Relaxed point defects in HoRh2P2 (I4/mmm)

Each is one defect in a periodic cell, named by the atoms that it adds and removes. Nearby atoms may have rearranged, and its site needn't be the most stable one. Unless it was free, the lattice is the bulk crystal's, which may come from another functional.

One interstitial H atom (HHo8P16Rh16), relaxed in r2SCAN with the lattice free:
41
Lattice="-7.9588 0 0 0 -8.0149 0 0 0 9.6452" pbc="T T T"
H -1.987 -0.024 0.696
P -5.967 -6.028 1.071
P -1.987 -5.911 1.084
P -1.987 -2.151 1.084
P -5.967 -2.034 1.071
Rh -3.972 -6.036 2.348
Rh -0.002 -6.036 2.348
Rh -3.972 -2.026 2.348
Rh -0.002 -2.026 2.348
Rh -5.967 -4.031 2.441
Rh -5.967 -0.024 2.422
Rh -1.987 -0.024 2.352
Rh -1.987 -4.031 2.491
P -7.946 -4.031 3.732
P -3.987 -4.031 3.732
P -3.974 -0.024 3.707
P -0.001 -0.024 3.707
Ho -1.987 -6.059 4.805
Ho -5.967 -6.036 4.803
Ho -5.967 -2.026 4.803
Ho -1.987 -2.003 4.805
P -3.97 -4.031 5.901
P -0.004 -4.031 5.901
P -3.969 -0.024 5.887
P -0.006 -0.024 5.887
Rh -5.967 -0.024 7.146
Rh -3.975 -6.042 7.246
Rh 0.001 -6.042 7.246
Rh -5.967 -4.031 7.167
Rh -1.987 -4.031 7.202
Rh -3.975 -2.02 7.246
Rh 0.001 -2.02 7.246
Rh -1.987 -0.024 7.208
P -5.967 -6.032 8.529
P -1.987 -6.024 8.543
P -5.967 -2.03 8.529
P -1.987 -2.038 8.543
Ho -7.928 -4.031 9.622
Ho -4.006 -4.031 9.622
Ho -7.893 -0.024 9.602
Ho -4.041 -0.024 9.602
